Relaxed point defects in NaBiS2 (P41212)

Each is one defect in a periodic cell, named by the atoms that it adds and removes. Nearby atoms may have rearranged, and its site needn't be the most stable one. Unless it was free, the lattice is the bulk crystal's, which may come from another functional.

One Bi vacancy (Bi15Na16S32, net moment 1 μB), relaxed in r2SCAN:
63
Lattice="11.4944 0 0 0 11.4944 0 11.4944 11.4944 11.6589" pbc="T T T"
Na 1.225 1.225 0
S 2.41 3.814 0.027
Na 7.123 7.123 0
Na 1.44 7.243 0.01
S 4.258 7.388 0.022
Bi 10.101 10.102 0
S 10.006 1.244 0.094
S 10.081 7.002 0.074
Bi 4.379 9.906 0.074
S 10.121 4.142 2.801
S 10.104 9.876 2.814
Na 7.188 4.28 2.902
Bi 4.225 7.218 2.905
Bi 9.973 7.255 2.917
S 4.344 9.833 2.859
Na 7.206 10.012 2.928
Na 12.978 9.999 2.933
Bi 9.975 13.039 2.922
Na 13.028 4.251 2.993
S 7.349 7.132 3.011
S 13.081 7.087 3
S 7.347 12.88 3.011
S 13.087 12.882 3.016
Bi 4.22 13.228 2.956
S 4.368 4.216 3.091
S 10.214 7.232 5.722
S 15.954 7.249 5.689
S 15.95 12.903 5.653
S 10.197 12.961 5.734
Bi 7.076 7.077 5.829
Bi 12.829 7.092 5.841
Na 10.082 10.082 5.829
Na 15.837 10.067 5.818
Bi 7.092 12.83 5.818
Bi 12.815 12.815 5.829
Na 10.066 15.837 5.84
Na 15.836 15.837 5.829
S 7.232 10.214 5.937
S 12.96 10.197 5.925
S 7.249 15.955 5.969
S 12.903 15.95 6.006
S 12.882 13.087 8.643
S 15.71 15.863 8.568
S 12.88 18.842 8.648
S 18.626 18.844 8.647
Bi 13.038 9.975 8.737
Bi 18.749 9.974 8.741
Na 9.999 12.979 8.726
Na 15.745 13.028 8.666
S 18.581 13.081 8.659
Bi 13.228 15.714 8.703
Na 10.011 18.701 8.731
S 9.876 10.105 8.845
Bi 18.712 15.72 8.754
S 9.833 15.839 8.8
Na 15.774 18.683 8.756
S 15.636 10.121 8.858
Na 18.737 12.935 11.648
S 15.308 13.904 11.632
S 18.882 15.753 11.636
Bi 21.4 15.874 11.585
S 12.738 21.501 11.565
S 18.496 21.576 11.584
